Relaxed point defects in Sr4Bi6O19 (I23)

Each is one defect in a periodic cell, named by the atoms that it adds and removes. Nearby atoms may have rearranged, and its site needn't be the most stable one. Unless it was free, the lattice is the bulk crystal's, which may come from another functional.

Sn in place of one Bi atom (Bi23O76SnSr16, charge -1), relaxed in r2SCAN:
116
Lattice="-9.718 -9.718 0 -9.718 0 -9.718 0 -9.718 -9.718" pbc="T T T"
Sr -18.03 -17.956 -18.09
O -14.532 -14.577 -18.029
Sr -11.106 -11.101 -18.048
O -9.6 -12.475 -16.335
O -9.849 -6.967 -16.338
Sr -13.186 -15.967 -15.988
Sr -15.996 -13.21 -16.022
O -9.724 -9.721 -15.972
O -11.822 -11.472 -14.706
O -7.616 -7.957 -14.699
O -14.576 -18.044 -14.581
O -18.037 -14.581 -14.583
O -14.581 -14.575 -14.588
O -11.092 -14.575 -14.561
Bi -9.72 -11.337 -14.577
O -14.575 -11.104 -14.577
Bi -12.954 -9.713 -14.58
Bi -6.484 -9.716 -14.581
Bi -9.719 -8.093 -14.586
O -7.618 -11.474 -14.471
O -11.821 -7.955 -14.453
Sr -15.982 -15.957 -13.187
Sr -13.176 -13.189 -13.182
O -9.726 -9.708 -13.191
Bi -9.718 -4.856 -12.972
Bi -9.689 -14.569 -12.926
O -9.839 -12.461 -12.822
O -9.595 -6.956 -12.828
O -12.818 -9.839 -12.479
O -3.101 -9.826 -12.48
O -16.336 -9.601 -12.48
O -6.623 -9.607 -12.481
O -11.469 -14.692 -11.827
O -7.982 -14.446 -11.776
O -11.469 -4.977 -11.827
O -7.97 -4.73 -11.821
O -14.703 -11.813 -11.477
O -4.983 -11.81 -11.476
O -14.458 -7.617 -11.476
O -4.75 -7.613 -11.484
Bi -14.576 -9.711 -11.344
Bi -4.862 -9.715 -11.347
Sr -11.101 -18 -11.104
O -14.593 -14.573 -11.123
Sr -8.308 -11.195 -11.067
Sr -18.041 -11.104 -11.112
Sr -11.105 -8.327 -11.114
O -6.96 -16.262 -9.838
O -12.481 -12.836 -9.849
O -6.961 -6.608 -9.849
O -12.495 -3.099 -9.838
O -9.713 -19.42 -9.724
O -9.695 -15.96 -9.742
Bi -11.289 -14.574 -9.722
Sn -8.113 -14.574 -9.719
O -9.696 -13.186 -9.696
Bi -14.574 -12.955 -9.723
Bi -4.893 -12.961 -9.719
O -15.97 -9.713 -9.723
O -13.183 -9.73 -9.721
O -9.711 -9.726 -9.72
O -6.252 -9.71 -9.721
O -3.466 -9.702 -9.725
Bi -14.613 -6.47 -9.719
Bi -4.855 -6.474 -9.724
O -9.73 -6.249 -9.72
Bi -11.365 -4.858 -9.72
Bi -8.106 -4.854 -9.722
O -9.732 -3.465 -9.719
O -12.48 -16.311 -9.604
O -6.959 -12.887 -9.593
O -12.497 -6.616 -9.606
O -6.962 -3.101 -9.6
Sr -11.096 -11.149 -8.344
Sr -8.322 -8.318 -8.334
O -4.878 -4.856 -8.326
Bi -14.577 -9.716 -8.097
Bi -4.857 -9.715 -8.1
O -14.468 -11.818 -7.964
O -4.736 -11.809 -7.965
O -14.691 -7.621 -7.96
O -4.981 -7.613 -7.968
O -7.985 -14.702 -7.663
O -11.476 -14.455 -7.617
O -7.968 -4.981 -7.623
O -11.471 -4.743 -7.614
O -16.336 -9.828 -6.964
O -6.614 -9.824 -6.963
O -12.816 -9.612 -6.964
O -3.1 -9.583 -6.963
O -9.592 -12.467 -6.615
O -9.833 -6.957 -6.615
Bi -9.695 -14.577 -6.518
Bi -9.717 -4.857 -6.471
O -9.718 -9.712 -6.251
Sr -3.458 -6.242 -6.256
Sr -6.258 -3.467 -6.254
O -11.818 -11.475 -4.971
O -7.613 -7.957 -4.977
Bi -9.716 -11.34 -4.862
Bi -12.952 -9.717 -4.863
Bi -6.48 -9.714 -4.863
O -4.858 -8.322 -4.861
Bi -9.716 -8.092 -4.859
O -8.315 -4.852 -4.86
O -4.862 -4.855 -4.853
O -1.378 -4.853 -4.881
O -4.859 -1.391 -4.861
O -7.613 -11.473 -4.749
O -11.819 -7.959 -4.746
O -9.714 -9.719 -3.468
Sr -6.276 -6.224 -3.424
Sr -3.468 -3.463 -3.448
O -9.833 -12.473 -3.104
O -9.59 -6.962 -3.109
O -4.814 -4.854 -1.407

One O vacancy (Bi24O75Sr16), relaxed in HSE06:
115
Lattice="9.7274 9.7274 0 0 -9.7274 9.7274 9.7274 0 -9.7274" pbc="T T T"
O 14.591 4.864 -8.353
Sr 11.665 1.937 -7.79
Sr 17.518 7.79 -7.79
O 9.78 -2.8 -6.523
O 9.675 2.8 -6.523
Sr 15.988 3.467 -6.261
Sr 13.194 6.261 -6.261
O 9.727 0 -6.189
O 7.639 -1.709 -5.027
O 11.816 1.709 -5.027
O 14.591 1.374 -4.864
O 11.102 4.864 -4.864
O 14.591 4.864 -4.864
O 18.08 4.864 -4.864
O 14.591 8.353 -4.864
O 11.824 -1.714 -4.784
Bi 9.747 -1.604 -4.838
Bi 6.469 0.011 -4.844
Bi 12.986 -0.011 -4.844
Bi 9.708 1.604 -4.838
O 7.631 1.714 -4.784
O 9.727 0 -3.455
Sr 13.194 3.467 -3.467
Sr 15.988 6.261 -3.467
Bi 9.739 -4.844 -3.258
Bi 9.716 4.844 -3.258
O 9.621 -2.769 -3.136
O 9.834 2.769 -3.136
O 6.591 -0.107 -2.769
O 16.25 -0.052 -2.8
O 3.204 0.052 -2.8
O 12.863 0.107 -2.769
O 8.018 -5.027 -2.088
O 11.442 -4.784 -2.096
O 8.013 4.784 -2.096
O 11.437 5.027 -2.088
Sr 17.518 1.937 -1.937
Sr 11.665 7.79 -1.937
O 4.701 -2.088 -1.709
O 14.511 -2.096 -1.714
O 4.944 2.096 -1.714
O 14.754 2.088 -1.709
Bi 4.89 0.019 -1.604
Bi 14.565 -0.019 -1.604
Sr 11.105 -1.378 -1.378
Sr 8.349 1.378 -1.378
O 14.591 4.864 -1.374
O 12.528 -6.523 -0.052
O 6.958 -3.136 -0.107
O 12.496 3.136 -0.107
O 6.927 6.523 -0.052
O 9.727 -6.189 0
Bi 8.123 -4.838 0.019
Bi 11.332 -4.838 -0.019
O 9.727 -3.455 0
Bi 4.884 -3.258 0.011
Bi 14.571 -3.258 -0.011
O 3.538 0 0
O 6.273 0 0
O 9.727 0 0
O 13.182 0 0
O 15.917 0 0
Bi 4.884 3.258 -0.011
Bi 14.571 3.258 0.011
O 9.727 3.455 0
Bi 8.123 4.838 -0.019
Bi 11.332 4.838 0.019
O 9.727 6.189 0
O 6.927 -6.523 0.052
O 12.496 -3.136 0.107
O 6.958 3.136 0.107
O 12.528 6.523 0.052
O 4.864 -4.864 1.378
Sr 8.349 -1.378 1.378
Sr 11.105 1.378 1.378
Bi 4.89 -0.019 1.604
Bi 14.565 0.019 1.604
O 4.944 -2.096 1.714
O 14.754 -2.088 1.709
O 4.701 2.088 1.709
O 14.511 2.096 1.714
O 11.437 -5.027 2.088
O 8.013 -4.784 2.096
O 11.442 4.784 2.096
O 8.018 5.027 2.088
O 3.204 -0.052 2.8
O 12.863 -0.107 2.769
O 6.591 0.107 2.769
O 16.25 0.052 2.8
O 9.834 -2.769 3.136
O 9.621 2.769 3.136
Bi 9.716 -4.844 3.258
Bi 9.739 4.844 3.258
Sr 6.249 -6.249 3.478
Sr 3.478 -3.478 3.478
O 9.727 0 3.455
O 7.631 -1.714 4.784
Bi 9.708 -1.604 4.838
Bi 6.469 -0.011 4.844
Bi 12.986 0.011 4.844
Bi 9.747 1.604 4.838
O 11.824 1.714 4.784
O 4.864 -8.35 4.864
O 1.378 -4.864 4.864
O 4.864 -4.864 4.864
O 8.35 -4.864 4.864
O 4.864 -1.378 4.864
O 11.816 -1.709 5.027
O 7.639 1.709 5.027
Sr 3.478 -6.249 6.249
Sr 6.249 -3.478 6.249
O 9.727 0 6.189
O 9.675 -2.8 6.523
O 9.78 2.8 6.523
O 4.864 -4.864 8.35

N in place of one O atom (Bi12NO37Sr8, charge +1), loosely relaxed in r2SCAN:
58
Lattice="0 0 -9.718 0 9.718 0 9.718 0 0" pbc="T T T"
O 0.03 3.471 -9.71
Bi 1.647 4.839 -9.712
N 0.953 0.233 -9.474
O 7.006 3.093 -9.491
O 2.794 6.572 -9.444
O 4.948 4.86 -8.406
O 4.585 2.088 -8.109
Sr 8.278 7.932 -8.089
O 5.172 7.66 -8.027
Bi 5.076 0.058 -7.897
Sr 1.921 1.945 -7.774
O 1.787 4.56 -7.611
O 8.02 5.191 -7.648
O 6.957 0.151 -7.109
O 3.195 9.491 -7.042
O 9.469 2.768 -6.583
O 0.376 6.907 -6.641
Bi 0.022 4.839 -6.469
Sr 3.508 6.351 -6.376
Sr 6.315 3.526 -6.306
O 0.296 9.717 -6.235
O 5.115 1.328 -5.382
O 2.208 2.013 -5.177
O 7.845 7.984 -5.232
O 4.903 4.943 -4.957
O 5.079 8.279 -5.03
Bi 3.325 0.012 -4.9
O 8.297 4.835 -4.888
Bi 0.206 8.068 -4.876
Bi 6.652 9.681 -4.947
Bi 0.191 1.615 -4.843
O 1.37 4.841 -4.831
O 7.818 1.649 -4.509
O 2.22 7.729 -4.519
Sr 6.308 6.352 -3.552
Sr 3.454 3.742 -3.52
O 0.329 9.681 -3.468
Bi 9.674 4.818 -3.252
O 9.402 6.899 -3.164
O 0.255 2.749 -3.062
O 6.603 9.488 -2.825
O 7.944 4.515 -2.103
O 1.716 5.136 -2.096
Bi 4.737 0.087 -1.905
O 5.239 2.267 -1.928
Sr 7.983 1.698 -1.783
Sr 1.641 7.723 -1.815
O 4.467 7.622 -1.746
O 4.884 4.928 -1.478
O 2.097 0.052 -0.283
O 2.827 3.13 -0.261
O 7.006 6.611 -0.26
O 0.003 9.277 -0.268
O 5.831 0.097 -0.11
Bi 4.935 3.279 -0.14
Bi 4.899 6.509 -0.063
Bi 8.13 4.849 -0.02
O 0.032 6.244 -0.024

N in place of one O atom (Bi12NO37Sr8, charge +3), loosely relaxed in r2SCAN:
58
Lattice="0 0 -9.718 0 9.718 0 9.718 0 0" pbc="T T T"
O 0.108 3.47 -9.662
Bi 1.714 4.844 -9.699
N 0.812 0.307 -9.526
O 7.06 3.095 -9.441
O 2.871 6.556 -9.385
O 5.006 4.874 -8.416
Bi 5.047 0.023 -8.115
O 4.581 2.055 -8.101
O 5.275 7.673 -8.059
Sr 8.265 7.927 -8.051
Sr 1.857 1.968 -7.891
O 1.853 4.547 -7.587
O 8.123 5.234 -7.624
O 3.144 9.506 -7.215
O 6.762 0.308 -7.035
O 9.54 2.786 -6.562
Sr 3.643 6.202 -6.459
O 0.471 6.959 -6.53
Sr 6.468 3.518 -6.359
Bi 0.117 4.877 -6.436
O 0.241 9.71 -6.218
O 7.713 7.964 -5.303
Bi 3.278 9.694 -5.156
O 4.894 8.326 -5.131
O 2.188 1.746 -5.042
O 5.025 4.899 -4.98
O 8.396 4.837 -4.867
Bi 6.565 9.683 -4.933
O 4.87 1.319 -4.81
Bi 0.033 1.606 -4.848
O 1.489 4.79 -4.814
Bi 0.062 8.106 -4.825
O 7.634 1.737 -4.625
O 2.179 8.149 -4.325
Sr 3.616 3.652 -3.519
Sr 6.419 6.237 -3.503
O 9.611 9.716 -3.465
Bi 0.057 4.783 -3.239
O 9.47 6.886 -3.167
O 0.249 2.697 -3.088
O 6.567 9.366 -2.871
O 8.04 4.52 -2.087
O 1.791 5.146 -2.089
Bi 4.676 0.099 -2.049
O 5.282 2.232 -1.901
Sr 7.975 1.609 -1.758
Sr 1.65 7.72 -1.704
O 4.397 7.666 -1.719
O 4.98 4.913 -1.501
O 1.978 0.14 -0.3
O 5.837 0.079 -0.269
O 2.897 3.143 -0.276
O 7.063 6.604 -0.264
O 9.597 9.318 -0.316
Bi 4.996 3.276 -0.127
Bi 4.956 6.508 -0.109
Bi 8.205 4.846 -0.003
O 0.103 6.249 -0.009

N in place of one O atom (Bi12NO37Sr8, atomic moments summing to 0.9 μB), loosely relaxed in r2SCAN:
58
Lattice="0 0 -9.718 0 9.718 0 9.718 0 0" pbc="T T T"
O 0.05 3.469 -9.715
N 0.864 0.252 -9.48
O 7.034 3.095 -9.495
O 2.813 6.572 -9.458
O 4.957 4.853 -8.419
O 4.583 2.149 -8.107
Sr 8.164 7.94 -8.063
Bi 5.027 0.017 -7.962
O 5.286 7.556 -8.023
Sr 1.935 1.922 -7.778
O 8.018 5.197 -7.666
O 1.798 4.569 -7.623
O 6.913 0.229 -7.048
O 3.087 9.434 -6.935
O 0.328 6.924 -6.661
O 9.458 2.778 -6.606
Bi 0.025 4.85 -6.491
Sr 3.534 6.396 -6.372
Sr 6.301 3.49 -6.317
O 0.246 0.008 -6.233
O 2.18 2.037 -5.199
O 7.817 7.996 -5.23
O 5.069 1.415 -5.121
O 4.922 4.959 -4.966
O 5.052 8.303 -4.991
Bi 3.281 0.018 -4.853
Bi 6.619 0.001 -4.948
Bi 0.17 1.628 -4.855
O 1.377 4.843 -4.856
O 8.309 4.839 -4.901
Bi 0.177 8.071 -4.879
O 7.814 1.682 -4.498
O 2.173 7.686 -4.491
Sr 6.333 6.373 -3.557
Sr 3.505 3.7 -3.548
O 0.316 9.689 -3.471
Bi 9.693 4.819 -3.269
O 9.381 6.895 -3.158
O 0.277 2.752 -3.067
O 6.675 9.45 -2.838
O 7.969 4.494 -2.12
O 1.739 5.137 -2.12
Bi 4.827 0.073 -1.897
O 5.29 2.269 -1.921
Sr 7.999 1.686 -1.774
Sr 1.646 7.725 -1.821
O 4.484 7.606 -1.749
O 4.901 4.913 -1.488
O 2.827 3.122 -0.302
O 7.041 6.601 -0.324
O 9.646 9.289 -0.287
O 2.021 0.041 -0.245
O 5.991 0.055 -0.166
Bi 4.948 3.27 -0.131
Bi 4.93 6.49 -0.068
Bi 1.674 4.834 -0.011
Bi 8.148 4.846 -0.037
O 0.057 6.235 -0.045

N in place of one O atom (Bi12NO37Sr8, charge +2, atomic moments summing to 0.9 μB), loosely relaxed in r2SCAN:
58
Lattice="0 0 -9.718 0 9.718 0 9.718 0 0" pbc="T T T"
O 0.076 3.469 -9.685
Bi 1.685 4.845 -9.706
N 0.845 0.287 -9.51
O 7.037 3.083 -9.483
O 2.835 6.569 -9.418
O 4.975 4.862 -8.404
O 4.596 2.063 -8.104
Sr 8.241 7.932 -8.06
Bi 5.049 0.025 -8.047
O 5.253 7.657 -8.044
Sr 1.89 1.956 -7.84
O 1.822 4.574 -7.599
O 8.061 5.19 -7.638
O 6.821 0.256 -7.063
O 3.181 9.503 -7.145
O 9.524 2.775 -6.577
O 0.387 6.937 -6.596
Bi 0.065 4.859 -6.459
Sr 3.568 6.277 -6.394
Sr 6.382 3.491 -6.298
O 0.289 9.713 -6.225
O 7.773 7.998 -5.267
O 2.208 1.921 -5.127
O 4.985 1.373 -4.991
O 4.972 4.93 -4.961
O 4.982 8.313 -5.048
Bi 3.274 9.707 -5.035
O 8.351 4.83 -4.879
Bi 0.128 8.084 -4.851
Bi 6.59 9.7 -4.935
Bi 0.122 1.609 -4.848
O 1.434 4.832 -4.83
O 7.741 1.695 -4.578
O 2.201 7.837 -4.461
Sr 3.557 3.683 -3.515
Sr 6.375 6.31 -3.527
O 0.157 9.695 -3.457
Bi 0.014 4.8 -3.249
O 9.419 6.889 -3.167
O 0.266 2.723 -3.08
O 6.619 9.426 -2.845
O 8.003 4.51 -2.097
O 1.757 5.133 -2.094
Bi 4.728 0.089 -2.018
O 5.247 2.247 -1.907
Sr 8 1.652 -1.774
Sr 1.625 7.729 -1.756
O 4.431 7.655 -1.713
O 4.937 4.918 -1.494
O 2 0.111 -0.295
O 2.866 3.14 -0.255
O 7.035 6.6 -0.267
O 9.632 9.3 -0.298
O 5.838 0.082 -0.217
Bi 4.97 3.279 -0.127
Bi 4.929 6.493 -0.084
Bi 8.167 4.84 -0.012
O 0.066 6.245 -0.016

N in place of one O atom (Bi12NO37Sr8, charge -1), loosely relaxed in r2SCAN:
58
Lattice="0 0 -9.718 0 9.718 0 9.718 0 0" pbc="T T T"
N 0.84 0.291 -9.457
O 7.067 3.101 -9.506
O 2.833 6.575 -9.477
O 4.97 4.825 -8.394
Bi 4.836 9.666 -8.229
Sr 8.032 8.031 -8.106
O 4.619 2.19 -8.021
O 5.359 7.49 -7.989
Sr 1.999 1.908 -7.713
O 8.026 5.205 -7.691
O 1.815 4.584 -7.631
O 6.615 0.204 -7.102
O 3.134 9.442 -6.762
O 0.306 6.956 -6.693
O 9.497 2.803 -6.646
Bi 0.033 4.879 -6.513
O 0.113 0.024 -6.269
Sr 6.267 3.457 -6.325
Sr 3.583 6.478 -6.297
O 7.757 8.003 -5.301
O 2.138 2.007 -5.167
Bi 6.523 0.005 -5.018
O 5.011 1.471 -4.942
Bi 0.111 1.64 -4.886
O 1.392 4.85 -4.875
O 8.323 4.847 -4.924
O 4.941 4.964 -4.937
Bi 0.115 8.092 -4.91
O 4.995 8.274 -4.875
Bi 3.257 0.026 -4.72
O 7.75 1.703 -4.613
O 2.102 7.708 -4.454
Sr 3.579 3.636 -3.536
Sr 6.368 6.398 -3.535
O 0.261 9.71 -3.5
Bi 9.706 4.825 -3.293
O 9.347 6.903 -3.181
O 0.234 2.753 -3.09
O 6.778 9.412 -2.933
O 7.979 4.518 -2.143
O 1.76 5.145 -2.14
O 5.286 2.253 -1.891
Bi 5.021 0.013 -1.833
Sr 1.65 7.725 -1.833
Sr 8.022 1.616 -1.732
O 4.563 7.553 -1.733
O 4.908 4.866 -1.439
O 7.06 6.591 -0.355
O 6.39 0.066 -0.253
O 2.838 3.101 -0.284
O 9.629 9.343 -0.291
O 1.998 0.079 -0.193
Bi 4.967 3.223 -0.081
Bi 8.175 4.851 -0.058
O 0.091 6.235 -0.081
O 0.071 3.475 -0.031
Bi 1.699 4.826 -0.022
Bi 4.958 6.45 -0.031

One interstitial H atom (Bi12HO38Sr8), relaxed in r2SCAN with the lattice free:
59
Lattice="-9.7074 -0.011 0.0113 -0.011 -9.7074 -0.0112 -0.0113 0.0112 9.7074" pbc="T T T"
Bi -4.852 -6.482 0.008
O -9.696 -6.248 0.025
Bi -8.078 -4.855 0.024
Bi -1.614 -4.855 0.003
O -9.705 -3.476 0.012
Bi -4.86 -3.24 0.042
O -6.239 -0.006 0.015
O -3.467 -0.02 0.024
O -6.947 -3.111 0.177
O -2.759 -6.602 0.253
Sr -8.319 -8.323 1.399
O -4.859 -4.868 1.429
Sr -1.393 -1.394 1.4
Bi -4.86 -0.019 1.642
O -5.031 -7.63 1.737
O -4.685 -2.112 1.794
O -7.926 -5.03 2.117
O -1.72 -4.68 2.089
O -3.121 -9.474 2.767
O -6.604 -0.172 2.773
O -0.225 -6.939 3.107
O -9.543 -2.768 3.116
Sr -3.218 -6.472 3.189
Bi -9.678 -4.855 3.245
Sr -6.2 -3.515 3.521
O -9.708 -0.01 3.481
O -7.63 -7.995 4.685
O -2.085 -1.732 4.689
O -4.868 -8.355 4.875
Bi -9.717 -8.101 4.86
O -8.292 -4.855 4.873
O -1.36 -4.87 4.851
Bi -9.696 -1.637 4.86
O -4.847 -1.424 4.861
Bi -6.475 -0.037 4.86
Bi -3.233 -0.003 4.868
O -2.101 -7.962 5.046
O -4.712 -5.003 5.008
O -7.603 -1.789 5.035
H -4.155 -5.56 5.566
O -9.695 -0.019 6.253
Sr -6.531 -6.496 6.477
Bi -9.712 -4.863 6.487
Sr -3.244 -3.184 6.502
O -9.466 -6.956 6.607
O -0.241 -2.762 6.599
O -6.613 -9.49 6.944
O -3.113 -0.249 6.961
O -1.753 -5.041 7.619
O -7.984 -4.684 7.635
O -4.674 -7.614 7.967
O -5.035 -2.084 8
Bi -4.86 0.002 8.107
Sr -1.414 -8.301 8.306
Sr -8.322 -1.396 8.327
O -4.845 -4.846 8.36
O -6.953 -6.594 9.479
O -2.776 -3.102 9.495
O -0.025 -9.69 9.695

One interstitial Cu atom (Bi12CuO38Sr8, net moment 1 μB), relaxed in r2SCAN with the lattice free:
59
Lattice="-9.7999 -0.1673 -0.142 -0.1689 -9.7399 0.1883 0.1431 -0.1879 9.782" pbc="T T T"
O -2.903 -3.134 0.025
O -3.555 -0.102 0.018
Bi -4.95 -6.526 0.09
O -0.083 -3.368 0.091
Bi -4.989 -3.29 0.056
O -7.093 -3.192 0.1
O -2.842 -6.574 0.204
O -6.465 -9.723 0.254
Sr -8.481 -8.304 1.119
O -5.008 -4.89 1.451
Bi -5.098 -9.742 1.85
O -4.912 -2.121 1.794
O -5.046 -7.626 1.85
Sr -1.733 -1.905 1.95
O -8.052 -5.261 2.022
O -1.784 -4.583 2.171
O -0.409 -7.031 2.84
O -3.367 -9.703 2.992
O -6.821 -9.638 3.037
O -9.57 -3.171 3.126
Bi -9.825 -5.24 3.161
O -0.062 -0.266 3.379
Sr -3.365 -6.407 3.511
Sr -6.318 -3.776 3.507
O -2.093 -1.909 4.617
Bi -0.19 -8.184 4.823
O -8.414 -5.374 4.805
Bi -9.752 -1.904 4.753
O -4.791 -5.029 4.917
O -7.624 -1.953 4.942
O -4.862 -1.577 4.853
Bi -6.461 -0.214 4.919
Bi -3.238 -0.165 4.91
O -1.367 -5.191 4.969
O -5.034 -8.57 5.205
O -2.322 -8.172 5.253
O -7.736 -8.3 5.639
O -0.032 -0.171 6.218
Sr -3.351 -3.588 6.276
Sr -6.056 -6.406 6.423
Bi -9.743 -5.292 6.468
O -0.102 -3.006 6.55
O -9.769 -7.333 6.936
O -3.117 -0.53 6.982
O -6.624 -0.28 7.125
Cu -8.43 -8.748 7.392
O -8.002 -4.905 7.63
O -1.704 -5.018 7.759
O -4.971 -2.382 8.077
Sr -8.297 -2.026 8.078
O -4.639 -7.956 8.187
Bi -4.807 -0.294 8.208
Sr -1.679 -8.53 8.295
O -4.784 -5.118 8.465
O -9.247 -9.488 8.929
O -6.888 -6.824 9.519
O -9.69 -6.472 9.722
Bi -8.094 -5.108 9.74
Bi -1.547 -5.015 9.844

One interstitial O atom (Bi12O39Sr8, net moment 1 μB), relaxed in r2SCAN with the lattice free:
59
Lattice="-9.7635 0.0017 -0.0011 0.0018 -9.7214 -0.0114 0.0011 0.0114 9.7248" pbc="T T T"
O -2.778 -6.567 0.167
O -6.96 -3.119 0.159
O -4.871 -4.843 1.366
Bi -4.86 -9.7 1.582
Sr -1.695 -1.638 1.632
Sr -8.047 -8.008 1.68
O -5.116 -7.604 1.718
O -4.611 -2.076 1.718
O -8.006 -5.083 2.069
O -1.735 -4.594 2.068
O -3.133 -9.505 2.742
O -6.591 -0.173 2.755
O -0.174 -6.923 3.112
O -9.572 -2.743 3.096
Bi -9.754 -4.833 3.216
O -9.748 -9.692 3.442
Sr -3.461 -6.237 3.435
Sr -6.269 -3.44 3.436
O -7.648 -7.961 4.585
O -2.09 -1.714 4.59
Bi -6.485 -9.699 4.831
Bi -3.245 -9.699 4.83
O -4.865 -8.307 4.83
Bi -9.751 -8.085 4.838
O -8.362 -4.837 4.834
O -4.867 -4.838 4.836
O -1.382 -4.84 4.835
Bi -9.752 -1.59 4.83
O -4.867 -1.369 4.843
O -2.088 -7.963 5.079
O -7.65 -1.714 5.083
O -9.746 -9.704 6.214
Sr -6.268 -6.237 6.237
Sr -3.46 -3.441 6.237
Bi -9.753 -4.842 6.452
O -9.569 -6.932 6.572
O -0.178 -2.755 6.558
O -6.591 -9.503 6.918
O -3.133 -0.17 6.928
O -1.734 -5.085 7.603
O -8.006 -4.593 7.599
Sr -1.689 -8.039 8.043
O -4.608 -7.6 7.953
O -5.114 -2.071 7.953
Sr -8.064 -1.658 8.002
Bi -4.859 -9.698 8.077
O -4.869 -4.834 8.304
O -6.958 -6.556 9.509
O -2.778 -3.111 9.506
O -8.984 -9.701 9.708
O -6.22 -9.691 9.692
O -3.474 -9.693 9.692
Bi -4.867 -6.448 9.696
O -9.749 -6.217 9.699
Bi -8.13 -4.833 9.696
Bi -1.604 -4.833 9.698
O -9.748 -3.448 9.694
Bi -4.869 -3.217 9.699
O -0.551 -0.001 9.675

One interstitial Na atom (Bi18NaO57Sr12), relaxed in r2SCAN with the lattice free:
88
Lattice="0.0466 -9.748 0.0475 0.0684 -0.0474 9.7474 -14.442 -14.6232 14.5896" pbc="T T T"
Sr -1.336 -1.482 1.501
O -1.702 -4.861 2.102
O 0.055 -7.014 3.177
Bi 0.028 -4.918 3.279
O -2.013 -11.461 4.748
Bi -3.173 -9.726 4.804
Bi 0.056 -8.13 4.934
O -2.066 -7.956 4.855
O -4.77 -4.935 4.883
O -1.363 -4.91 4.905
Bi 0.043 -1.632 4.901
Sr -3.371 -13.114 6.212
O 0.019 -9.749 6.324
Bi 0.052 -4.878 6.525
Na -2.966 -6.66 6.607
O -0.063 -2.781 6.637
O -0.098 -6.984 6.668
O -6.515 -9.707 6.939
O -3.027 -9.684 6.913
O -1.732 -4.911 7.628
O -4.741 -7.607 7.896
O -4.737 -11.837 7.99
Bi -4.766 -9.733 8.066
O -4.747 -4.876 8.289
Sr -1.168 -8.566 8.551
O -6.861 -16.338 9.608
Bi -4.716 -13.001 9.726
O -6.143 -9.748 9.693
O -3.378 -9.714 9.686
O -2.712 -6.661 9.704
Bi -4.82 -6.503 9.675
O 0.058 -6.336 9.738
Bi -1.549 -4.926 9.742
O -2.665 -3.166 9.736
O -9.569 -19.468 9.767
Bi -7.998 -14.589 9.753
O -9.619 -13.198 9.787
O -6.818 -12.878 9.782
O -4.737 -14.641 11.119
Sr -8.197 -8.336 11.099
Sr -10.952 -11.116 11.155
Bi -4.755 -9.767 11.316
O -4.904 -7.664 11.405
O -4.681 -11.858 11.468
O -7.838 -14.704 11.847
O -11.327 -14.602 11.887
O -6.475 -9.831 12.491
O -3.005 -9.671 12.457
O -9.625 -16.749 12.901
O -9.519 -12.558 12.878
Bi -9.574 -14.651 13.008
Sr -3.435 -6.328 13.047
Sr -6.095 -13.273 13.239
O -9.604 -9.782 13.206
Sr -12.995 -16.122 13.256
O -11.651 -21.272 14.54
O -7.51 -8.045 14.526
Bi -12.809 -19.547 14.622
Bi -9.56 -17.904 14.636
O -10.956 -14.666 14.64
O -8.181 -14.639 14.63
Bi -9.594 -11.399 14.602
O -4.715 -11.17 14.594
Bi -6.355 -9.78 14.586
O -4.73 -8.388 14.589
O -11.651 -17.808 14.698
O -14.365 -14.733 14.686
O -7.494 -11.523 14.659
O -9.544 -19.521 16.028
Sr -6.243 -16.023 16.022
Sr -12.973 -13.288 16.038
Bi -9.581 -14.638 16.257
O -9.69 -12.54 16.343
O -9.465 -16.736 16.368
O -12.682 -19.594 16.714
O -11.294 -14.701 17.436
O -7.849 -14.517 17.399
O -14.322 -17.442 17.775
Sr -10.924 -18.139 18.125
O -14.393 -14.637 18.102
Sr -8.177 -11.188 18.076
O -13.025 -19.543 19.499
O -9.544 -16.019 19.504
Bi -11.17 -14.638 19.537
O -12.331 -12.902 19.534
O -12.311 -16.381 19.59
O -12.652 -19.48 22.262
O -14.351 -18.192 24.346
